Relaxed structures: Pmn21 Ag3PS4(100) on R-3m RbYS2(0001)

3 cells of Ag3PS4(100) on 10 of RbYS2(0001), with [010] along [1-100]; the film is strained by +4.0% and +2.3% in the plane and −3.3% along its normal. The learned potential PET-MAD placed the film on the substrate, for up to three pairs of terminations. DFT then relaxed up to 6 Å on each side of the interface, with the rest of the substrate held and the rest of the film rigid, and the same atoms of each slab alone.

The interface (54 Ag, 18 P, 30 Rb, 132 S and 30 Y atoms), relaxed in r2SCAN+rVV10:
264
Lattice="-6.0712 -3.5052 0 10.1187 -17.5261 0 0 0 60.48" pbc="T T F"
Rb 6.045 -17.541 7.381
Rb 4.021 -14.036 7.381
Rb 1.997 -10.531 7.381
Rb -0.026 -7.026 7.381
Rb -2.05 -3.521 7.381
S 6.059 -15.194 9.429
S 4.036 -11.689 9.429
S 2.012 -8.184 9.429
S -0.012 -4.678 9.429
S -2.036 -1.173 9.429
S 4.051 -18.69 9.453
S 2.027 -15.185 9.453
S 0.003 -11.68 9.453
S -2.021 -8.174 9.453
S -4.044 -4.669 9.453
Y 4.024 -16.369 10.93
Y 8.107 -16.351 10.886
Y 2.001 -12.864 10.93
Y 6.083 -12.846 10.886
Y -0.023 -9.359 10.93
Y 4.06 -9.341 10.886
Y -2.047 -5.853 10.93
Y 2.036 -5.836 10.886
Y -4.071 -2.348 10.93
Y 0.012 -2.33 10.886
S 6.083 -17.516 12.393
S 10.102 -17.533 12.392
S 4.059 -14.011 12.393
S 8.078 -14.028 12.392
S 2.035 -10.506 12.393
S 6.054 -10.523 12.392
S 0.011 -7.001 12.393
S 4.03 -7.017 12.392
S -2.012 -3.495 12.393
S 2.007 -3.512 12.392
Rb 4.048 -18.695 14.702
Rb 2.024 -15.189 14.702
Rb 6.071 -15.189 14.702
Rb 0 -11.684 14.702
Rb 4.048 -11.684 14.702
Rb -2.024 -8.179 14.702
Rb 2.024 -8.179 14.702
Rb -4.048 -4.674 14.702
Rb 0 -4.674 14.702
Rb -2.024 -1.168 14.702
S 4.048 -16.358 17.034
S 8.095 -16.358 17.034
S 2.024 -12.852 17.034
S 6.071 -12.852 17.034
S 0 -9.347 17.034
S 4.047 -9.347 17.034
S -2.024 -5.842 17.034
S 2.024 -5.842 17.034
S -4.048 -2.337 17.034
S 0 -2.337 17.034
Y 6.071 -17.526 18.51
Y 4.048 -14.021 18.51
Y 8.095 -14.021 18.51
Y 2.024 -10.516 18.51
Y 6.071 -10.516 18.51
Y 0 -7.01 18.51
Y 4.048 -7.011 18.51
Y -2.024 -3.505 18.51
Y 2.024 -3.505 18.51
Y 0 0 18.51
S 4.048 -18.695 19.986
S 2.024 -15.189 19.986
S 6.071 -15.189 19.986
S 0 -11.684 19.986
S 4.048 -11.684 19.986
S -2.024 -8.179 19.986
S 2.024 -8.179 19.986
S -4.048 -4.674 19.986
S 0 -4.674 19.986
S -2.024 -1.168 19.986
Rb 4.048 -16.358 22.318
Rb 8.095 -16.358 22.318
Rb 2.024 -12.852 22.318
Rb 6.071 -12.852 22.318
Rb 0 -9.347 22.318
Rb 4.047 -9.347 22.318
Rb -2.024 -5.842 22.318
Rb 2.024 -5.842 22.318
Rb -4.048 -2.337 22.318
Rb 0 -2.337 22.318
S 2.029 -17.51 24.646
S 6.069 -17.524 24.635
S -2.02 -10.518 24.632
S 2.018 -10.526 24.641
S -0.011 -7.017 24.633
S -6.06 -3.506 24.629
S -2.035 -3.518 24.632
S 2.022 -3.506 24.631
S 0.006 -14.026 24.651
S 4.032 -14.026 24.655
Y 4.041 -18.703 26.127
Y 6.088 -15.173 26.121
Y -0.021 -11.701 26.138
Y 4.059 -11.678 26.136
Y -2.052 -8.192 26.126
Y 2.038 -8.171 26.103
Y -4.073 -4.695 26.137
Y 0.008 -4.668 26.114
Y -1.999 -1.17 26.1
Y 1.998 -15.2 26.165
S -0.007 -9.347 27.55
S 4.062 -16.365 27.588
S 8.118 -16.354 27.561
S 6.055 -12.861 27.621
S 2.017 -12.831 27.596
S 4.042 -9.346 27.602
S -2.027 -5.848 27.569
S 2.017 -5.844 27.587
S -4.032 -2.352 27.559
S -0.014 -2.352 27.599
Rb 6.161 -17.565 29.569
Rb -0.022 -7.064 29.613
Rb 3.941 -14.082 29.693
Rb 1.958 -10.428 29.663
Rb -2.081 -3.569 29.697
S 0.522 -12.911 31.38
S -2.904 -6.696 31.442
S 3.75 -18.232 31.612
Ag 4.83 -10.87 31.956
Ag 1.396 -4.668 31.976
Ag 8.16 -16.314 32.106
S -0.645 -8.905 32.526
S -4.121 -3.03 32.559
S 2.682 -14.971 32.794
P 5.059 -18.828 33.042
P 1.682 -13.2 33.011
P -1.65 -7.192 32.956
S 2.875 -11.446 33.178
S -0.466 -5.447 33.234
S 6.348 -17.175 33.342
Ag 4.942 -15.084 33.683
Ag 1.45 -9.31 33.719
Ag -2.014 -3.405 33.746
Ag 1.609 -5.799 34.712
Ag 8.458 -17.428 34.838
S 0.618 -13.213 34.804
Ag 4.899 -11.636 34.784
S -2.65 -7.395 34.781
S 4.081 -18.964 34.881
S 3.104 -7.821 35.017
S -0.238 -1.973 35.019
Ag 2.936 -16.695 35.065
S 6.459 -13.606 35.068
Ag -0.403 -10.954 35.255
Ag -3.741 -5.187 35.288
S 3.864 -14.938 36.718
S 0.473 -9.079 36.68
P 2.572 -8.866 36.749
S -2.867 -3.267 36.664
P -0.764 -3.029 36.742
Ag 5.734 -18.71 36.828
S 6.965 -16.477 36.793
P 5.941 -14.703 36.765
Ag 2.275 -12.896 36.753
S 3.552 -10.669 36.796
Ag -1.088 -6.978 36.782
S 0.256 -4.814 36.767
Ag 3.034 -16.631 38.403
S 6.511 -13.6 38.413
Ag -0.339 -10.789 38.403
S 3.138 -7.758 38.413
Ag -3.712 -4.947 38.403
S -0.235 -1.916 38.413
S 4.01 -18.952 38.75
S 0.637 -13.11 38.75
S -2.736 -7.268 38.75
Ag 8.375 -17.45 38.779
Ag 5.002 -11.608 38.779
Ag 1.629 -5.766 38.779
P 5.244 -18.993 40.41
S 6.438 -17.297 40.412
S 2.912 -14.919 40.412
Ag 5.49 -14.83 40.41
P 1.872 -13.151 40.41
S 3.065 -11.455 40.412
S -0.461 -9.077 40.412
Ag 2.117 -8.988 40.41
P -1.501 -7.309 40.41
S -0.308 -5.613 40.412
S -3.834 -3.235 40.412
Ag -1.256 -3.146 40.41
Ag 8.379 -17.446 42.046
Ag 5.006 -11.604 42.046
Ag 1.633 -5.762 42.046
S 4.013 -18.949 42.074
S 0.64 -13.107 42.074
S -2.733 -7.265 42.074
Ag 3.027 -16.633 42.421
S 6.509 -13.603 42.41
Ag -0.346 -10.791 42.421
S 3.136 -7.761 42.41
Ag -3.719 -4.949 42.421
S -0.237 -1.919 42.41
Ag 5.604 -18.659 44.067
S 6.94 -16.492 44.066
S 3.88 -14.901 44.063
P 5.935 -14.708 44.067
Ag 2.232 -12.817 44.067
S 3.567 -10.65 44.066
S 0.507 -9.059 44.063
P 2.562 -8.866 44.067
Ag -1.141 -6.975 44.067
S 0.194 -4.808 44.066
S -2.865 -3.217 44.063
P -0.811 -3.024 44.067
Ag 3.034 -16.631 45.712
S 6.511 -13.6 45.721
Ag -0.339 -10.789 45.712
S 3.138 -7.758 45.721
Ag -3.712 -4.947 45.712
S -0.235 -1.916 45.721
S 4.01 -18.952 46.058
Ag 8.375 -17.45 46.087
S 0.637 -13.11 46.058
Ag 5.002 -11.608 46.087
S -2.736 -7.268 46.058
Ag 1.629 -5.766 46.087
P 5.244 -18.993 47.719
S 6.438 -17.297 47.72
S 2.912 -14.919 47.72
Ag 5.49 -14.83 47.718
P 1.872 -13.151 47.719
S 3.065 -11.455 47.72
S -0.461 -9.077 47.72
Ag 2.117 -8.988 47.718
P -1.501 -7.309 47.719
S -0.308 -5.613 47.72
S -3.834 -3.235 47.72
Ag -1.256 -3.146 47.718
S 4.043 -18.913 49.418
S 0.67 -13.071 49.418
S -2.703 -7.229 49.418
Ag 8.324 -17.291 49.535
Ag 4.951 -11.449 49.535
Ag 1.578 -5.607 49.535
Ag 2.877 -16.689 49.627
Ag -0.495 -10.847 49.627
Ag -3.868 -5.005 49.627
S 6.407 -13.593 49.733
S 3.034 -7.751 49.733
S -0.339 -1.909 49.733
Ag 6.056 -18.43 50.889
Ag 2.683 -12.588 50.889
Ag -0.69 -6.746 50.889
S 3.836 -14.847 51.242
S 0.463 -9.005 51.242
S -2.909 -3.163 51.242
P 5.91 -14.608 51.503
P 2.537 -8.766 51.503
P -0.836 -2.924 51.503
S 6.994 -16.318 51.739
S 3.621 -10.476 51.739
S 0.248 -4.634 51.739
Ag 2.198 -16.049 52.437
Ag -1.175 -10.207 52.437
Ag -4.548 -4.365 52.437
S 6.17 -13.394 53.105
S 2.797 -7.551 53.105
S -0.576 -1.709 53.105

The strained slab of Pmn21 Ag3PS4(100) alone (54 Ag, 18 P and 72 S atoms), relaxed in r2SCAN+rVV10:
144
Lattice="-6.0712 -3.5052 0 10.1187 -17.5261 0 0 0 35.84" pbc="T T F"
S 3.992 -18.556 7.088
S 0.62 -12.714 7.087
S -2.753 -6.873 7.088
Ag 8.309 -16.515 7.712
Ag 4.937 -10.672 7.711
Ag 1.564 -4.831 7.713
S 2.743 -14.926 8.4
S -0.632 -9.086 8.399
S -4.005 -3.244 8.402
P 5.177 -18.971 8.67
P 1.805 -13.128 8.668
P -1.569 -7.288 8.67
S 6.436 -17.291 8.921
S 3.064 -11.447 8.92
S -0.31 -5.607 8.921
Ag 5.044 -15.193 9.238
Ag 1.67 -9.349 9.237
Ag -1.703 -3.509 9.239
S 4.076 -18.917 10.454
Ag 8.48 -17.369 10.537
Ag 2.906 -16.623 10.532
S 0.705 -13.074 10.453
Ag 5.108 -11.525 10.536
Ag -0.467 -10.78 10.533
S -2.669 -7.234 10.455
Ag 1.732 -5.688 10.536
Ag -3.841 -4.94 10.535
S 6.453 -13.657 10.714
S 3.081 -7.816 10.713
S -0.293 -1.974 10.715
Ag 5.684 -18.766 12.443
S 3.864 -14.982 12.367
P 5.928 -14.731 12.418
Ag 2.312 -12.925 12.444
S 0.492 -9.139 12.367
P 2.556 -8.888 12.417
Ag -1.06 -7.082 12.443
S -2.883 -3.297 12.367
P -0.819 -3.047 12.418
S 6.926 -16.515 12.456
S 3.554 -10.673 12.456
S 0.182 -4.83 12.456
Ag 3.023 -16.659 14.063
S 6.5 -13.627 14.072
Ag -0.35 -10.817 14.063
S 3.127 -7.785 14.072
Ag -3.723 -4.975 14.063
S -0.246 -1.943 14.072
S 3.999 -18.98 14.41
Ag 8.365 -17.477 14.439
S 0.627 -13.138 14.41
Ag 4.992 -11.635 14.439
S -2.746 -7.295 14.41
Ag 1.619 -5.793 14.439
P 5.234 -19.02 16.07
S 6.427 -17.325 16.071
S 2.901 -14.946 16.071
Ag 5.479 -14.857 16.07
P 1.861 -13.178 16.07
S 3.054 -11.483 16.071
S -0.471 -9.104 16.071
Ag 2.106 -9.015 16.07
P -1.512 -7.336 16.07
S -0.318 -5.641 16.071
S -3.844 -3.262 16.071
Ag -1.267 -3.173 16.07
S 4.002 -18.977 17.734
Ag 8.368 -17.473 17.706
S 0.629 -13.135 17.734
Ag 4.995 -11.631 17.706
S -2.744 -7.293 17.734
Ag 1.622 -5.789 17.706
Ag 3.017 -16.661 18.081
S 6.498 -13.631 18.07
Ag -0.356 -10.819 18.081
S 3.125 -7.789 18.07
Ag -3.729 -4.977 18.081
S -0.248 -1.947 18.07
Ag 5.594 -18.687 19.727
S 6.93 -16.52 19.726
S 3.87 -14.929 19.722
P 5.924 -14.735 19.727
Ag 2.221 -12.845 19.727
S 3.557 -10.678 19.726
S 0.497 -9.087 19.722
P 2.551 -8.893 19.727
Ag -1.152 -7.003 19.727
S 0.184 -4.836 19.726
S -2.876 -3.245 19.722
P -0.822 -3.051 19.727
Ag 3.023 -16.659 21.371
S 6.5 -13.627 21.381
Ag -0.35 -10.817 21.371
S 3.127 -7.785 21.381
Ag -3.723 -4.975 21.371
S -0.246 -1.943 21.381
S 3.999 -18.98 21.718
Ag 8.365 -17.477 21.747
S 0.627 -13.138 21.718
Ag 4.992 -11.635 21.747
S -2.746 -7.295 21.718
Ag 1.619 -5.793 21.747
P 5.234 -19.02 23.378
S 6.427 -17.325 23.38
S 2.901 -14.946 23.38
Ag 5.479 -14.857 23.378
P 1.861 -13.178 23.378
S 3.054 -11.483 23.38
S -0.471 -9.104 23.38
Ag 2.106 -9.015 23.378
P -1.512 -7.336 23.378
S -0.318 -5.641 23.38
S -3.844 -3.262 23.38
Ag -1.267 -3.173 23.378
S 4.032 -18.941 25.078
S 0.659 -13.099 25.078
S -2.714 -7.257 25.078
Ag 8.313 -17.318 25.195
Ag 4.941 -11.476 25.195
Ag 1.568 -5.634 25.195
Ag 2.867 -16.717 25.287
Ag -0.506 -10.875 25.287
Ag -3.879 -5.033 25.287
S 6.396 -13.62 25.393
S 3.024 -7.778 25.393
S -0.349 -1.936 25.393
Ag 6.045 -18.457 26.549
Ag 2.672 -12.616 26.549
Ag -0.701 -6.773 26.549
S 3.826 -14.875 26.902
S 0.453 -9.033 26.902
S -2.92 -3.191 26.902
P 5.899 -14.636 27.163
P 2.526 -8.793 27.163
P -0.847 -2.951 27.163
S 6.983 -16.345 27.398
S 3.61 -10.503 27.398
S 0.237 -4.661 27.398
Ag 2.187 -16.077 28.096
Ag -1.186 -10.235 28.096
Ag -4.559 -4.393 28.096
S 6.16 -13.421 28.765
S 2.787 -7.579 28.765
S -0.586 -1.737 28.765
